Relaxed structures from a DFT study of interstitial H in amorphous In-Ga-Zn oxide (In:Ga:Zn = 1:1:2)

They can include metastable forms and reference structures, such as a clean host or a free molecule. Learned potentials proposed many of the starting structures, and made any amorphous part.

A periodic cell (Ga18HIn18O90Zn36, charge +1), relaxed in HSE06:
163
Lattice="12.8108 0 0 0 12.8108 0 0 0 12.8108" pbc="T T T"
Ga 1.508 0.238 0.101
O 10.732 0.242 0.184
Zn 0.3 4.288 0.297
O 6.827 5.152 0.293
Ga 9.111 12.118 0.324
O 11.945 5.87 0.368
O 2.554 1.623 0.634
Ga 3.288 3.262 0.554
Zn 7.344 7.063 0.555
O 3.879 9.096 0.551
O 8.777 10.316 0.667
O 2.105 4.656 0.758
Zn 1.948 8.507 0.767
In 4.388 11.291 0.793
O 5.147 0.442 1.043
O 12.164 2.698 1.07
Ga 6.87 0.816 1.189
O 4.477 5.963 1.416
Ga 11.493 9.849 1.429
Ga 10.604 3.524 1.597
O 7.227 2.606 1.722
O 0.656 12.66 1.688
O 10.813 8.234 1.974
O 0.522 9.545 2.044
In 11.574 0.583 2.138
O 4.334 3.166 2.142
In 5.943 4.469 2.05
Ga 2.752 5.793 2.077
Zn 5.004 8.517 2.084
Zn 7.58 9.873 2.121
O 8.25 12.719 2.059
Zn 3.65 1.06 2.226
Zn 11.5 6.425 2.187
O 6.988 7.947 2.18
O 1.913 7.386 2.299
O 5.739 10.458 2.332
O 10.972 11.321 2.402
O 10.122 2.057 2.546
O 3.38 11.873 2.549
O 10.281 4.978 2.598
In 1.509 11.182 2.861
In 8.35 1.897 3.429
Zn 9.387 11.623 3.44
O 7.062 5.294 3.539
O 2.451 4.86 3.636
Ga 0.646 8.258 3.551
Zn 10.035 8.474 3.701
Zn 5.058 11.603 3.679
O 12.695 6.491 3.871
O 4.826 8.003 3.936
O 8.677 9.877 3.886
O 2.902 1.592 4.045
Zn 3.629 3.395 3.988
Zn 9.082 5.061 4.069
O 5.943 0.562 4.248
O 11.958 0.565 4.26
In 6.821 7.312 4.254
O 1.995 9.323 4.429
O 11.936 8.799 4.643
O 8.865 0.314 4.7
In 0.921 1.57 4.679
O 0.123 3.525 4.703
Ga 0.98 5.179 4.658
O 9.559 6.849 4.681
O 1.174 12.003 4.752
H 0.195 12.178 4.76
O 8.337 3.354 4.987
Ga 3.434 8.287 5.042
Zn 4.238 0.83 5.308
Zn 6.641 4.253 5.271
O 4.03 11.649 5.379
Ga 7.208 0.169 5.535
O 4.79 3.728 5.483
O 2.817 6.694 5.617
Zn 10.631 0.249 5.673
In 11.366 6.656 5.781
O 7.303 8.581 5.813
Ga 8.486 10.05 5.834
O 10.284 11.014 5.812
Zn 4.367 5.639 6.02
O 6.266 6.046 6.023
O 7.082 11.252 6.05
Ga 11.614 9.793 6.167
In 2.247 10.811 6.186
O 0.44 5.584 6.43
Zn 5.3 10.593 6.461
O 3.785 9.303 6.625
O 0.82 1.674 6.71
In 12.152 3.401 6.661
O 10.643 4.946 6.782
O 7.195 1.322 6.929
O 10.545 1.799 6.896
Zn 8.728 2.583 6.868
O 0.308 10.429 7.011
O 11.033 8.271 7.13
O 4.092 1.312 7.153
Zn 6.928 7.393 7.262
Zn 4.21 3.246 7.445
Zn 1.964 6.338 7.369
O 3.582 5.039 7.771
O 8.792 9.862 7.753
Zn 2.226 1.113 7.868
Zn 9.442 5.358 8.201
O 2.252 11.836 8.208
O 5.459 11.282 8.291
In 5.804 0.771 8.398
O 8.328 3.772 8.424
O 8.528 7.055 8.509
Ga 9.789 8.482 8.482
Zn 3.948 8.69 8.521
Ga 0.467 11.336 8.615
Zn 11.298 1.396 8.665
O 12.39 3.141 8.712
O 2.341 7.636 8.701
O 5.611 7.657 8.703
In 7.401 10.767 8.935
O 5.437 2.826 8.994
Zn 4.525 5.984 9.135
O 11.959 12.481 9.092
O 2.486 2.119 9.48
Zn 3.86 11.582 9.46
Ga 6.869 3.761 9.596
O 7.389 12.716 9.581
In 12.337 4.819 9.843
O 10.281 5.139 10.138
O 10.569 8.647 10.115
O 4.686 0.368 10.246
O 6.223 5.398 10.161
O 0.189 6.654 10.212
In 7.19 7.324 10.228
O 0.382 10.448 10.229
Zn 0.878 2.153 10.34
Zn 9.505 3.371 10.325
O 3.76 9.715 10.273
O 10.388 1.689 10.421
Ga 1.948 7.144 10.434
O 7.664 9.34 10.362
Zn 4.097 2.275 10.493
Zn 8.813 0.607 10.652
O 3.459 6.213 10.795
Zn 12.362 8.649 10.888
O 7.719 2.872 10.952
O 9.585 11.582 11.146
Zn 2.04 10.242 11.224
In 11.671 11.833 11.18
Zn 6.177 12.472 11.276
O 12.782 3.499 11.362
O 0.299 0.61 11.566
In 9.352 9.47 11.645
O 1.444 8.413 11.732
Ga 4.888 9.175 11.709
O 5.854 7.617 11.901
O 4.407 3.527 11.958
O 8.728 7.272 11.995
O 5.678 10.785 12.047
Zn 11.534 1.944 12.112
In 4.937 5.602 12.085
In 10.213 5.859 12.135
O 7.674 0.37 12.369
O 11.514 9.928 12.389
O 2.532 11.573 12.501
Zn 7.826 3.487 12.756
O 9.735 3.887 12.759

A periodic cell (Ga18HIn18O90Zn36, charge -1), relaxed in r2SCAN:
163
Lattice="12.8108 0 0 0 12.8108 0 0 0 12.8108" pbc="T T T"
O 10.623 0.213 -0.001
Zn 0.286 4.282 0.242
O 6.749 5.163 0.316
O 11.978 5.878 0.296
O 3.862 9.065 0.496
Ga 3.236 3.185 0.57
Zn 7.362 7.028 0.562
O 8.721 10.35 0.64
O 2.433 1.573 0.705
O 2.091 4.635 0.682
Zn 1.924 8.547 0.654
In 4.335 11.281 0.718
Ga 9.136 12.146 0.749
O 5.045 0.468 0.987
O 12.055 2.708 0.971
Ga 6.779 0.828 1.14
Ga 11.479 9.902 1.36
Ga 10.454 3.537 1.476
O 4.415 6.004 1.461
O 0.51 12.493 1.456
O 7.127 2.631 1.632
O 10.759 8.267 1.838
In 11.615 0.74 2.016
Zn 4.992 8.364 1.983
O 0.455 9.553 2.021
In 5.841 4.428 2.07
Ga 2.661 5.761 2.055
Zn 11.501 6.446 2.101
O 4.209 3.156 2.193
O 1.889 7.399 2.168
O 7.011 7.936 2.159
Zn 7.569 9.909 2.16
O 5.694 10.411 2.237
O 10.776 11.456 2.215
O 8.044 12.739 2.18
Zn 3.6 0.991 2.282
O 9.951 2.05 2.403
O 10.163 5.043 2.424
O 3.302 11.772 2.48
In 1.369 11.229 2.88
In 8.179 1.815 3.41
O 2.229 4.772 3.549
O 7.033 5.245 3.511
Ga 0.684 8.203 3.498
Zn 9.985 8.431 3.57
O 12.665 6.478 3.712
Zn 4.81 11.128 3.681
O 8.663 9.826 3.827
O 4.91 8.067 3.897
Zn 9.798 11.452 3.865
Zn 9.064 5.015 3.985
O 12.136 0.968 4.051
O 3.034 1.449 4.123
Zn 3.405 3.356 4.092
In 6.899 7.282 4.243
O 6.353 0.994 4.348
H 11.977 4.184 4.396
O 2.037 9.204 4.408
Ga 0.688 4.848 4.53
O 9.444 6.85 4.579
O 11.934 8.74 4.587
O 9.116 0.338 4.713
O 1.265 11.872 4.773
O 8.394 3.368 4.959
Ga 3.512 8.241 5.024
In 1.133 1.109 5.137
Zn 4.575 0.869 5.211
Zn 6.627 4.158 5.215
Zn 10.796 1.007 5.326
O 4.266 11.668 5.363
O 4.766 3.679 5.455
Ga 7.468 0.187 5.598
O 1.085 3.157 5.587
O 2.981 6.638 5.607
In 11.342 6.718 5.639
O 10.266 10.788 5.69
O 7.245 8.582 5.847
Ga 8.51 9.958 5.849
O 7.188 11.257 5.898
O 6.355 5.971 6.023
Zn 4.459 5.567 6.072
Ga 11.701 9.745 6.143
In 2.332 10.787 6.164
O 0.379 5.678 6.285
Zn 5.479 10.572 6.528
O 3.901 9.312 6.576
In 12.152 3.677 6.655
O 10.58 5.081 6.771
O 10.639 2.096 6.863
Zn 8.739 2.739 6.871
O 0.375 10.333 7.009
O 4.237 1.242 7.099
O 7.463 1.265 7.054
O 11.055 8.234 7.11
O 0.837 0.511 7.169
Zn 1.961 6.275 7.235
Zn 6.912 7.354 7.27
Zn 4.103 3.165 7.472
O 3.545 4.97 7.776
O 8.837 9.838 7.768
Zn 2.543 0.796 8.013
Zn 9.434 5.413 8.231
O 5.74 11.295 8.324
Ga 0.485 11.64 8.338
O 2.495 11.57 8.278
In 5.928 0.763 8.405
O 8.308 3.845 8.433
Zn 3.943 8.652 8.438
O 8.505 7.076 8.52
Ga 9.832 8.451 8.471
Zn 11.369 1.447 8.585
O 12.557 3.14 8.636
O 2.363 7.556 8.607
O 5.574 7.581 8.678
O 5.442 2.814 8.973
O 11.789 12.479 8.979
Zn 4.47 5.945 9.126
In 7.794 10.936 9.138
O 2.618 2.138 9.386
Zn 4.112 11.447 9.469
Ga 6.848 3.773 9.589
O 7.459 0.076 9.703
In 12.387 4.816 9.811
O 0.36 10.557 10.033
O 10.323 5.126 10.086
O 10.562 8.513 10.141
O 4.73 0.344 10.246
Zn 0.963 2.158 10.186
O 6.17 5.386 10.185
O 0.177 6.679 10.161
In 7.147 7.327 10.22
O 3.799 9.609 10.215
O 10.426 1.748 10.359
Zn 9.473 3.393 10.407
Ga 1.936 7.175 10.361
O 7.6 9.332 10.416
Zn 4.176 2.238 10.511
O 9.549 11.407 10.638
Zn 12.381 8.761 10.746
Zn 8.958 0.559 10.837
O 3.408 6.2 10.792
O 7.673 2.878 10.959
Zn 2.03 10.321 10.959
In 11.617 11.806 10.998
O 0.072 3.474 11.3
Zn 6.245 12.483 11.29
O 0.304 0.631 11.423
O 1.419 8.503 11.611
In 9.334 9.486 11.642
Ga 4.901 9.151 11.675
O 5.836 7.587 11.925
Zn 11.596 1.935 11.973
O 4.389 3.478 11.992
In 10.248 5.947 12.048
O 8.696 7.275 11.982
O 5.646 10.793 11.987
In 4.879 5.593 12.101
O 11.474 9.992 12.318
O 2.553 11.577 12.32
O 7.742 0.296 12.437
O 9.669 3.951 12.625
Zn 7.741 3.525 12.74
Ga 1.49 0.186 12.784

A periodic cell (Ga18HIn18O90Zn36, charge -1), relaxed in HSE06:
163
Lattice="12.8108 0 0 0 12.8108 0 0 0 12.8108" pbc="T T T"
O 10.623 0.208 0.006
Zn 0.258 4.274 0.242
O 6.734 5.164 0.319
O 11.941 5.864 0.293
Zn 7.335 7.038 0.55
O 3.86 9.083 0.494
Ga 3.229 3.194 0.571
Zn 1.927 8.543 0.648
O 8.727 10.354 0.622
O 2.451 1.569 0.682
O 2.059 4.612 0.703
In 4.33 11.297 0.702
Ga 9.146 12.142 0.758
O 5.06 0.457 1.001
O 12.035 2.694 0.978
Ga 6.788 0.821 1.146
O 4.394 5.956 1.439
Ga 11.48 9.895 1.358
Ga 10.438 3.513 1.484
O 0.519 12.511 1.47
O 7.12 2.622 1.647
O 10.771 8.271 1.855
In 11.614 0.735 2.018
Zn 5 8.446 1.997
O 0.457 9.558 2.023
In 5.83 4.426 2.06
Ga 2.645 5.753 2.051
Zn 11.486 6.435 2.111
O 4.208 3.153 2.187
O 1.893 7.397 2.158
O 6.993 7.941 2.159
Zn 7.582 9.91 2.157
O 5.7 10.435 2.224
O 10.782 11.453 2.211
O 8.051 12.737 2.181
Zn 3.592 0.995 2.271
O 9.945 2.034 2.422
O 10.15 5.025 2.409
O 3.292 11.769 2.457
In 1.369 11.226 2.867
In 8.175 1.802 3.42
O 7.014 5.254 3.496
Ga 0.688 8.2 3.494
O 2.225 4.78 3.556
Zn 10.006 8.421 3.598
O 12.681 6.478 3.7
Zn 4.801 11.165 3.659
O 8.681 9.825 3.811
O 4.897 8.106 3.903
Zn 9.809 11.447 3.867
O 12.133 0.965 4.044
Zn 9.065 5.019 3.981
O 3.031 1.45 4.122
Zn 3.397 3.355 4.079
In 6.843 7.276 4.225
O 6.366 0.983 4.364
H 11.939 4.225 4.447
O 2.033 9.208 4.401
Ga 0.683 4.859 4.533
O 9.532 6.814 4.584
O 11.954 8.724 4.606
O 9.117 0.331 4.719
O 1.275 11.876 4.745
O 8.379 3.363 4.953
Ga 3.501 8.266 5.034
In 1.127 1.107 5.115
Zn 4.576 0.89 5.22
Zn 6.621 4.172 5.2
Zn 10.788 1.037 5.312
O 4.249 11.687 5.348
O 4.763 3.672 5.445
Ga 7.476 0.162 5.602
O 1.046 3.15 5.562
O 2.998 6.661 5.613
In 11.367 6.71 5.668
O 10.266 10.76 5.687
O 7.324 8.519 5.809
Ga 8.511 9.944 5.833
O 7.175 11.23 5.871
O 6.337 5.979 6
Zn 4.448 5.555 6.068
Ga 11.707 9.734 6.148
In 2.319 10.815 6.154
O 0.399 5.683 6.281
Zn 5.442 10.636 6.537
O 3.882 9.347 6.576
In 12.158 3.686 6.665
O 10.639 2.111 6.858
Zn 8.726 2.727 6.875
O 10.635 5.107 6.851
O 0.376 10.351 6.999
O 0.884 0.492 7.129
O 4.268 1.241 7.114
O 7.479 1.226 7.065
O 11.063 8.238 7.123
Zn 1.978 6.279 7.232
Zn 6.927 7.342 7.257
Zn 4.139 3.169 7.47
O 3.563 4.969 7.776
O 8.823 9.835 7.761
Zn 2.563 0.8 8.009
Zn 9.433 5.408 8.268
O 5.751 11.31 8.329
Ga 0.504 11.649 8.329
O 2.501 11.571 8.283
In 5.95 0.772 8.426
O 8.286 3.855 8.419
Zn 3.943 8.666 8.434
O 8.503 7.08 8.533
Ga 9.826 8.456 8.467
Zn 11.342 1.463 8.587
O 12.554 3.151 8.64
O 2.39 7.54 8.618
O 5.582 7.594 8.662
O 5.455 2.816 8.976
O 11.842 12.516 8.991
Zn 4.461 5.969 9.132
In 7.791 10.924 9.129
O 2.611 2.116 9.404
Zn 4.122 11.461 9.476
Ga 6.844 3.797 9.587
O 7.476 0.049 9.705
In 12.356 4.804 9.831
O 0.357 10.55 10.023
O 10.309 5.112 10.125
O 0.19 6.65 10.133
O 10.558 8.523 10.133
O 4.756 0.354 10.247
Zn 0.951 2.155 10.185
O 6.17 5.406 10.182
In 7.137 7.347 10.212
O 3.8 9.622 10.215
O 10.414 1.745 10.361
Zn 9.454 3.379 10.447
Ga 1.934 7.156 10.36
O 7.617 9.338 10.416
Zn 4.176 2.244 10.508
O 9.586 11.395 10.621
Zn 12.38 8.753 10.729
Zn 8.981 0.517 10.843
O 3.407 6.195 10.805
O 7.646 2.902 10.959
Zn 2.023 10.308 10.958
In 11.639 11.792 10.985
O 0.054 3.463 11.301
Zn 6.262 12.482 11.295
O 0.3 0.615 11.435
O 1.418 8.486 11.601
In 9.347 9.491 11.633
Ga 4.889 9.158 11.676
O 5.825 7.595 11.91
Zn 11.597 1.911 11.977
O 4.374 3.49 11.993
O 8.693 7.275 11.987
O 5.632 10.798 11.979
In 4.878 5.592 12.098
In 10.204 5.92 12.082
O 11.478 9.992 12.319
O 2.545 11.576 12.316
O 7.75 0.299 12.444
O 9.644 3.93 12.64
Zn 7.715 3.517 12.749
Ga 1.489 0.183 12.79

A periodic cell (Ga18HIn18O90Zn36, charge -1), relaxed in r2SCAN:
163
Lattice="12.8108 0 0 0 12.8108 0 0 0 12.8108" pbc="T T T"
Ga 1.504 0.171 -0.001
O 10.629 0.309 0.169
O 6.784 5.111 0.202
O 9.588 4.053 0.307
Zn 0.167 4.236 0.267
Ga 9.081 12.057 0.28
Ga 3.24 3.183 0.465
O 11.923 5.832 0.525
Zn 7.29 7.024 0.481
O 3.906 9.019 0.537
O 2.534 1.54 0.584
O 8.781 10.248 0.621
O 2.003 4.533 0.688
Zn 1.964 8.506 0.771
In 4.379 11.215 0.774
O 5.144 0.364 1.018
O 11.983 2.607 1.127
Ga 6.868 0.761 1.203
O 4.389 5.889 1.289
Ga 11.514 9.768 1.407
O 7.187 2.552 1.621
O 0.694 12.599 1.626
Ga 10.468 3.449 1.822
O 0.584 9.544 1.921
In 11.623 0.518 1.993
In 5.889 4.371 1.964
Ga 2.681 5.71 1.963
O 10.838 8.133 1.975
O 8.333 12.7 1.992
O 4.262 3.074 2.063
O 6.981 7.906 2.11
Zn 5.015 8.425 2.079
Zn 7.608 9.804 2.083
Zn 3.651 0.982 2.186
O 1.733 7.252 2.218
Zn 11.561 6.369 2.34
O 5.759 10.37 2.314
O 10.971 11.289 2.317
O 3.366 11.793 2.531
In 1.456 11.166 2.937
O 10.862 4.74 3.087
In 8.808 2.059 3.185
Zn 9.427 11.596 3.442
O 6.916 5.205 3.455
Ga 0.633 8.298 3.495
O 2.492 4.818 3.567
Zn 5.055 11.501 3.647
Zn 10.08 8.406 3.75
Zn 3.615 3.304 3.933
H 12.296 3.816 3.935
O 4.803 7.785 3.891
O 8.691 9.841 3.902
O 11.738 0.999 4.026
O 2.89 1.509 4.014
O 5.856 0.475 4.153
O 12.781 6.627 4.244
In 6.963 7.222 4.205
O 11.955 9.167 4.271
O 2.045 9.246 4.352
O 8.877 0.434 4.534
Zn 9.465 4.985 4.489
O 9.105 6.91 4.519
In 0.903 1.242 4.635
O 0.216 3.6 4.56
Ga 1.265 5.368 4.794
O 1.151 11.964 4.795
O 8.382 3.326 4.95
Ga 3.437 8.178 5.001
Zn 6.676 4.196 5.125
Zn 4.217 0.688 5.263
Ga 7.222 0.254 5.359
O 4.8 3.694 5.404
O 4.16 11.494 5.389
Zn 10.632 0.302 5.545
O 2.737 6.558 5.603
O 10.318 11.184 5.668
O 6.916 8.811 5.796
Ga 8.471 10.049 5.811
Zn 4.442 5.608 5.932
Ga 11.685 9.979 5.891
O 6.323 6.006 5.998
In 2.295 10.776 6.112
O 7.242 11.405 6.124
O 10.543 4.745 6.197
In 11.635 6.559 6.183
Zn 5.495 10.315 6.323
O 0.849 1.749 6.628
In 12.172 3.326 6.584
O 0.595 5.289 6.591
O 3.745 9.158 6.586
O 10.922 8.447 6.661
O 7.132 1.396 6.792
O 10.567 1.764 6.847
Zn 8.734 2.552 6.765
O 0.347 10.301 6.962
O 4.054 1.244 7.095
Zn 6.883 7.449 7.186
Zn 4.33 3.168 7.318
Zn 2.08 6.149 7.507
O 8.873 9.7 7.638
O 3.691 4.965 7.71
Zn 2.202 1.073 7.843
Zn 9.454 5.34 8.008
O 2.253 11.813 8.149
O 11.102 6.414 8.242
O 5.474 11.156 8.169
In 5.829 0.647 8.266
Ga 10.007 8.218 8.316
O 8.426 3.733 8.367
O 8.449 7.03 8.363
Zn 3.895 8.604 8.477
Ga 0.466 11.264 8.53
Zn 11.284 1.363 8.629
O 12.246 3.23 8.683
O 2.241 7.582 8.714
O 5.575 7.611 8.666
In 7.475 10.691 8.768
O 5.479 2.742 8.921
O 11.963 12.439 8.985
Zn 4.611 5.914 9.082
Zn 3.889 11.481 9.336
O 2.404 2.058 9.477
Ga 6.917 3.688 9.526
O 7.405 12.64 9.491
In 12.029 5.076 9.674
O 10.606 8.729 9.979
O 4.687 0.288 10.129
O 6.269 5.324 10.089
In 7.241 7.288 10.144
Zn 0.794 2.481 10.199
Zn 9.531 3.312 10.217
O 3.771 9.65 10.204
O 0.388 10.405 10.169
O 7.605 9.34 10.314
O 10.361 1.616 10.368
Zn 4.093 2.183 10.394
O 10.048 5.102 10.372
O 0.171 6.639 10.527
Ga 1.945 7.097 10.484
Zn 8.745 0.596 10.636
O 3.453 6.11 10.696
O 7.75 2.78 10.902
Zn 12.358 8.588 10.882
Zn 2.064 10.226 11.141
O 9.597 11.571 11.123
In 11.682 11.785 11.084
Zn 6.161 12.377 11.191
O 12.547 3.568 11.306
O 0.229 0.587 11.543
In 9.344 9.44 11.544
O 1.533 8.437 11.727
Ga 4.899 9.116 11.652
O 5.847 7.548 11.809
O 4.365 3.44 11.862
In 4.93 5.527 12.001
O 8.714 7.313 11.971
O 5.672 10.724 12.019
Zn 11.512 1.919 12.051
O 7.614 0.282 12.323
In 10.181 5.876 12.289
O 11.509 9.854 12.352
O 2.574 11.55 12.396
Zn 7.804 3.43 12.705

A periodic cell (Ga18HIn18O90Zn36, charge -1), relaxed in HSE06:
163
Lattice="12.8108 0 0 0 12.8108 0 0 0 12.8108" pbc="T T T"
Ga 1.482 0.134 0.026
O 6.753 5.148 0.189
O 10.5 0.456 0.273
Zn 0.119 4.248 0.26
Ga 3.196 3.186 0.447
O 9.544 4.12 0.379
Ga 9.063 12.108 0.414
O 2.5 1.538 0.535
O 11.899 5.873 0.464
Zn 7.251 7.055 0.482
O 3.909 9.036 0.555
O 8.761 10.291 0.636
O 1.957 4.519 0.697
Zn 1.97 8.503 0.782
In 4.378 11.227 0.769
O 5.098 0.376 0.986
Ga 6.812 0.807 1.139
O 11.967 2.642 1.108
O 4.343 5.842 1.248
Ga 11.524 9.752 1.409
O 7.135 2.585 1.564
O 0.708 12.622 1.682
Ga 10.439 3.429 1.844
In 5.842 4.343 1.907
O 0.591 9.558 1.932
In 11.64 0.556 1.983
O 4.212 3.063 2.045
Ga 2.65 5.698 1.953
O 10.854 8.129 2.005
O 8.21 12.792 2.03
O 6.991 7.936 2.128
Zn 5.039 8.505 2.113
Zn 7.64 9.85 2.143
Zn 3.6 0.99 2.154
O 1.687 7.232 2.205
Zn 11.563 6.344 2.295
O 5.776 10.408 2.323
O 10.956 11.305 2.255
O 3.365 11.794 2.518
In 1.47 11.166 2.947
In 8.787 1.93 3.12
O 10.881 4.731 3.084
O 6.797 5.164 3.432
Ga 0.625 8.297 3.494
O 2.489 4.837 3.575
Zn 5.069 11.571 3.63
Zn 10.085 8.318 3.78
Zn 9.796 11.462 3.771
Zn 3.588 3.302 3.914
O 4.774 7.768 3.873
O 11.795 1.051 3.997
O 2.89 1.498 4.019
H 12.3 3.846 3.96
O 8.755 9.807 3.981
O 5.889 0.498 4.189
In 6.908 7.136 4.174
O 12.786 6.646 4.277
O 2.045 9.233 4.344
O 11.952 9.161 4.272
Zn 9.486 4.944 4.489
O 9.038 6.862 4.506
O 8.954 0.393 4.564
O 0.219 3.64 4.584
In 0.93 1.224 4.65
Ga 1.261 5.386 4.799
O 1.152 11.95 4.799
O 8.381 3.292 4.918
Ga 3.431 8.168 4.999
Zn 6.659 4.127 5.082
Ga 7.286 0.206 5.344
Zn 4.249 0.715 5.274
O 4.779 3.639 5.401
O 4.133 11.512 5.366
Zn 10.729 0.436 5.579
O 2.752 6.55 5.608
O 10.58 11.328 5.638
O 6.79 8.705 5.779
Ga 8.263 9.864 5.787
Zn 4.432 5.551 5.913
Ga 11.751 9.975 5.901
O 6.314 5.934 5.984
O 7.186 11.332 6.038
In 2.302 10.775 6.099
O 10.562 4.784 6.202
In 11.668 6.575 6.22
Zn 5.421 10.348 6.336
O 0.859 1.76 6.628
In 12.2 3.365 6.589
O 0.601 5.315 6.606
O 3.728 9.164 6.578
Zn 8.73 2.558 6.747
O 10.944 8.458 6.668
O 7.203 1.31 6.808
O 10.603 1.849 6.885
O 0.414 10.24 6.979
O 4.087 1.227 7.118
Zn 6.834 7.354 7.188
Zn 4.34 3.153 7.331
Zn 2.109 6.143 7.508
O 8.841 9.688 7.559
O 3.701 4.951 7.712
Zn 2.224 1.063 7.839
Zn 9.434 5.356 7.968
O 2.272 11.816 8.144
O 5.506 11.16 8.172
In 5.874 0.654 8.277
O 11.071 6.434 8.256
Ga 9.996 8.222 8.309
O 8.422 3.749 8.354
O 8.43 7.044 8.362
Zn 3.889 8.611 8.478
Ga 0.502 11.243 8.516
Zn 11.331 1.369 8.641
O 12.285 3.3 8.675
O 2.261 7.57 8.72
O 5.56 7.608 8.67
In 7.495 10.686 8.747
O 5.512 2.74 8.915
O 12.014 12.431 8.959
Zn 4.599 5.911 9.092
Zn 3.914 11.493 9.329
O 2.434 2.071 9.465
Ga 6.925 3.713 9.525
O 7.449 12.613 9.486
In 11.983 5.113 9.695
O 10.576 8.777 9.959
O 4.726 0.29 10.115
Zn 0.865 2.674 10.104
O 6.271 5.344 10.08
In 7.227 7.316 10.145
O 0.398 10.368 10.144
Zn 9.519 3.301 10.189
O 3.766 9.667 10.201
O 10.374 1.623 10.345
O 7.632 9.357 10.292
Zn 4.122 2.174 10.397
O 10.036 5.093 10.404
O 0.171 6.662 10.487
Ga 1.947 7.098 10.483
Zn 8.801 0.54 10.669
O 3.43 6.08 10.695
O 7.751 2.819 10.901
Zn 12.333 8.562 10.867
In 11.708 11.707 11.023
Zn 2.057 10.207 11.15
O 9.664 11.576 11.159
Zn 6.193 12.348 11.172
O 12.56 3.575 11.283
O 0.147 0.463 11.63
In 9.335 9.477 11.565
O 1.556 8.418 11.736
Ga 4.869 9.124 11.662
O 5.822 7.563 11.787
O 4.339 3.447 11.862
Zn 11.538 1.887 12.032
In 4.912 5.53 11.989
O 8.697 7.347 11.977
O 5.65 10.723 12.014
O 7.615 0.268 12.309
In 10.124 5.887 12.305
O 11.505 9.805 12.355
O 2.557 11.526 12.415
Zn 7.802 3.474 12.696
